Relaxed structures from a DFT study of Si2H6 adsorbed on Ni/Si-terminated NiSi(111) precovered with 1.9 (Cp) per nm²

They can include metastable forms and reference structures, such as a clean host or a free molecule. Learned potentials proposed many of the starting structures, and made any amorphous part.

A slab (C15H21Ni56Si66), relaxed in rev-vdW-DF2 with the first 68 atoms held:
158
Lattice="12.7812 0 0 -2.3901 12.0786 0 0 0 30" pbc="T T F"
Si 12.391 1.375 6
Si 5.402 4.395 6
Si 11.195 7.415 6
Si 4.207 10.434 6
Ni 7.761 0.351 6.214
Ni 0.773 3.371 6.214
Ni 6.566 6.391 6.214
Ni -0.422 9.41 6.214
Si 2.795 2.331 6.349
Si 8.588 5.351 6.349
Si 1.6 8.37 6.349
Si 7.393 11.39 6.349
Si 8.068 2.721 6.425
Si 1.08 5.741 6.425
Si 6.873 8.76 6.425
Si -0.115 11.78 6.425
Ni 10.09 1.681 6.56
Ni 3.102 4.701 6.56
Ni 8.895 7.721 6.56
Ni 1.907 10.74 6.56
Si 5.46 0.657 6.774
Si 11.253 3.677 6.774
Si 4.265 6.697 6.774
Si 10.058 9.716 6.774
Ni 4.741 2.824 7.511
Ni 10.534 5.844 7.511
Ni 3.546 8.863 7.511
Ni 9.339 11.883 7.511
Ni 1.213 1.257 7.78
Ni 7.007 4.277 7.78
Ni 0.018 7.296 7.78
Ni 5.811 10.316 7.78
Si 7.483 0.404 8.517
Si 0.494 3.424 8.517
Si 6.288 6.443 8.517
Si -0.701 9.463 8.517
Ni 8.646 2.4 8.731
Ni 1.658 5.42 8.731
Ni 7.451 8.439 8.731
Ni 0.463 11.459 8.731
Si 10.668 1.36 8.866
Si 3.16 1.75 8.942
Si 3.68 4.379 8.866
Si 8.953 4.77 8.942
Si 9.473 7.399 8.866
Si 1.965 7.789 8.942
Si 2.485 10.419 8.866
Si 7.758 10.809 8.942
Ni 5.182 0.71 9.077
Ni 10.975 3.73 9.077
Ni 3.987 6.749 9.077
Ni 9.78 9.769 9.077
Si 6.345 2.706 9.291
Si -0.643 5.725 9.291
Si 5.15 8.745 9.291
Si -1.838 11.765 9.291
Ni -0.167 1.853 10.028
Ni 5.627 4.873 10.028
Ni -1.362 7.892 10.028
Ni 4.432 10.912 10.028
Ni 9.087 0.286 10.296
Ni 2.099 3.305 10.296
Ni 7.892 6.325 10.296
Ni 0.903 9.345 10.296
Si 8.368 2.453 11.033
Si 1.38 5.472 11.033
Si 7.173 8.492 11.033
Si 0.185 11.512 11.033
Ni 3.728 1.446 11.25
Ni 9.529 4.446 11.233
Ni 2.552 7.49 11.268
Ni 8.339 10.512 11.261
Si 5.74 0.392 11.407
Si 11.048 0.763 11.422
Si 11.539 3.398 11.386
Si 4.577 6.41 11.403
Si 10.321 9.413 11.423
Si 2.841 9.86 11.424
Si 4.061 3.784 11.489
Si 9.838 6.787 11.481
Ni 6.089 2.738 11.6
Ni -0.904 5.739 11.565
Ni 4.858 8.77 11.558
Ni -2.103 11.771 11.566
Si 0.267 7.75 11.731
Si 1.46 1.723 11.82
Si 7.24 4.759 11.774
Si 6.069 10.756 11.782
Ni 6.508 6.93 12.54
Ni 7.65 0.86 12.605
Ni 0.66 3.907 12.615
Ni -0.554 9.939 12.597
Ni 9.919 2.287 12.785
Ni 2.979 5.399 12.799
Ni 1.735 11.406 12.815
Ni 8.75 8.329 12.852
Ni 11.584 0.36 13.621
Si 3.448 1.419 13.641
Si 9.205 4.327 13.637
Ni 3.288 9.453 13.621
Ni 4.642 3.465 13.724
Ni 10.428 6.368 13.699
Si 2.16 7.408 13.65
Si 8.026 10.4 13.664
Si 11.807 2.717 13.933
Ni -0.126 7.699 13.882
Si 5.228 8.348 13.928
Ni 1.109 1.735 14.044
Ni 6.882 4.761 13.957
Si 4.912 5.858 14.032
Ni 5.675 10.598 13.955
Si -1.399 11.584 13.991
Si 3.662 11.743 13.981
Si 6.843 2.539 14.054
Si -0.195 5.494 14.081
Si 10.634 8.709 14.05
Si 9.346 0.571 14.203
Si 2.406 3.731 14.198
Si 8.205 6.565 14.225
Si 1.091 9.713 14.234
C 7.166 1.605 15.737
C -1.09 10.742 15.725
C 6.206 0.384 15.787
C 12.019 3.342 15.754
C 0.185 4.576 15.774
C 10.768 9.499 15.836
C 8.592 0.997 15.935
C 1.63 4.003 15.93
C 0.347 10.183 15.967
H 5.228 0.608 16.241
C 0.107 2.181 16.162
H 9.769 9.727 16.239
C 1.428 2.544 16.257
H 11.088 3.466 16.327
H 12.479 1.21 16.446
H 9.258 1.651 16.52
H 1.005 10.902 16.482
C 4.621 11.396 16.474
H -1.331 11.469 16.524
H 2.228 1.902 16.629
H 6.946 2.31 16.56
H 2.259 4.556 16.643
H -0.05 5.253 16.613
C -1.2 8.529 16.643
C 5.929 11.734 16.558
C 0.092 8.908 16.722
H 4.196 10.445 16.804
H 11.171 7.599 17.039
H 6.715 11.101 16.976
H 0.889 8.335 17.202
H 5.53 0.265 19.096
H 9.112 1.413 19.057
H 7.546 3.251 19.272
Si 8.069 2.019 19.939
Si 6.325 0.503 20.339
H 4.479 11.275 20.815
H 8.716 2.414 21.226
H 5.411 1.047 21.388

A slab (C15H21Ni56Si66), relaxed in rev-vdW-DF2 with the first 68 atoms held:
158
Lattice="12.7812 0 0 -2.3901 12.0786 0 0 0 30" pbc="T T F"
Si 12.391 1.375 6
Si 5.402 4.395 6
Si 11.195 7.415 6
Si 4.207 10.434 6
Ni 7.761 0.351 6.214
Ni 0.773 3.371 6.214
Ni 6.566 6.391 6.214
Ni -0.422 9.41 6.214
Si 2.795 2.331 6.349
Si 8.588 5.351 6.349
Si 1.6 8.37 6.349
Si 7.393 11.39 6.349
Si 8.068 2.721 6.425
Si 1.08 5.741 6.425
Si 6.873 8.76 6.425
Si -0.115 11.78 6.425
Ni 10.09 1.681 6.56
Ni 3.102 4.701 6.56
Ni 8.895 7.721 6.56
Ni 1.907 10.74 6.56
Si 5.46 0.657 6.774
Si 11.253 3.677 6.774
Si 4.265 6.697 6.774
Si 10.058 9.716 6.774
Ni 4.741 2.824 7.511
Ni 10.534 5.844 7.511
Ni 3.546 8.863 7.511
Ni 9.339 11.883 7.511
Ni 1.213 1.257 7.78
Ni 7.007 4.277 7.78
Ni 0.018 7.296 7.78
Ni 5.811 10.316 7.78
Si 7.483 0.404 8.517
Si 0.494 3.424 8.517
Si 6.288 6.443 8.517
Si -0.701 9.463 8.517
Ni 8.646 2.4 8.731
Ni 1.658 5.42 8.731
Ni 7.451 8.439 8.731
Ni 0.463 11.459 8.731
Si 10.668 1.36 8.866
Si 3.16 1.75 8.942
Si 3.68 4.379 8.866
Si 8.953 4.77 8.942
Si 9.473 7.399 8.866
Si 1.965 7.789 8.942
Si 2.485 10.419 8.866
Si 7.758 10.809 8.942
Ni 5.182 0.71 9.077
Ni 10.975 3.73 9.077
Ni 3.987 6.749 9.077
Ni 9.78 9.769 9.077
Si 6.345 2.706 9.291
Si -0.643 5.725 9.291
Si 5.15 8.745 9.291
Si -1.838 11.765 9.291
Ni -0.167 1.853 10.028
Ni 5.627 4.873 10.028
Ni -1.362 7.892 10.028
Ni 4.432 10.912 10.028
Ni 9.087 0.286 10.296
Ni 2.099 3.305 10.296
Ni 7.892 6.325 10.296
Ni 0.903 9.345 10.296
Si 8.368 2.453 11.033
Si 1.38 5.472 11.033
Si 7.173 8.492 11.033
Si 0.185 11.512 11.033
Ni 3.729 1.446 11.248
Ni 9.529 4.447 11.233
Ni 2.55 7.489 11.265
Ni 8.341 10.514 11.262
Si 5.738 0.39 11.411
Si 11.049 0.763 11.424
Si 11.534 3.393 11.39
Si 4.575 6.411 11.402
Si 10.321 9.414 11.421
Si 2.84 9.861 11.429
Si 4.06 3.785 11.488
Si 9.84 6.788 11.479
Ni 6.087 2.738 11.602
Ni -0.903 5.737 11.568
Ni 4.857 8.774 11.562
Ni -2.102 11.771 11.568
Si 0.267 7.75 11.733
Si 1.462 1.722 11.816
Si 7.241 4.759 11.772
Si 6.07 10.756 11.767
Ni 6.504 6.929 12.541
Ni 7.647 0.858 12.606
Ni 0.657 3.903 12.614
Ni -0.554 9.937 12.598
Ni 9.915 2.277 12.792
Ni 2.976 5.397 12.798
Ni 8.75 8.328 12.848
Ni 1.738 11.411 12.818
Ni 11.576 0.352 13.623
Si 3.449 1.421 13.64
Si 9.202 4.322 13.637
Ni 3.286 9.455 13.629
Ni 4.636 3.467 13.722
Ni 10.426 6.363 13.696
Si 2.165 7.41 13.651
Si 8.016 10.393 13.667
Si 11.807 2.704 13.938
Ni -0.124 7.698 13.886
Si 5.214 8.339 13.936
Ni 5.669 10.583 13.927
Ni 1.111 1.726 14.035
Si 6.839 2.538 14.044
Ni 6.88 4.76 13.954
Si 4.908 5.855 14.033
Si 10.633 8.706 14.043
Si -1.413 11.577 13.995
Si 3.666 11.738 14.001
Si -0.2 5.492 14.078
Si 9.333 0.556 14.216
Si 2.399 3.727 14.198
Si 8.203 6.564 14.215
Si 1.09 9.719 14.234
C 7.158 1.623 15.733
C -1.098 10.733 15.727
C 6.2 0.403 15.805
C 12.008 3.341 15.758
C 0.175 4.574 15.771
C 10.764 9.487 15.831
C 8.58 1.015 15.948
C 1.62 4 15.928
C 0.342 10.178 15.966
H 5.212 0.649 16.224
C 0.091 2.187 16.185
H 9.765 9.708 16.238
C 1.412 2.544 16.265
H 11.073 3.472 16.321
H 12.465 1.213 16.461
H 9.254 1.694 16.495
H 6.938 2.337 16.549
H 0.996 10.895 16.489
H -1.341 11.457 16.527
H 2.213 1.901 16.635
H 2.249 4.557 16.638
H -0.06 5.251 16.61
C -1.199 8.512 16.629
C 4.6 11.453 16.561
C 5.905 11.793 16.646
C 0.093 8.894 16.71
H 4.17 10.518 16.925
H 11.175 7.577 17.019
H 6.686 11.174 17.095
H 0.891 8.319 17.183
H 10.242 1.682 18.831
H 6.773 1.382 19.931
Si 9.92 1.74 20.291
H 5.508 11.352 20.359
Si 7.852 0.72 20.723
H 9.894 3.174 20.705
H 11.012 1.049 21.039
H 7.525 0.839 22.175
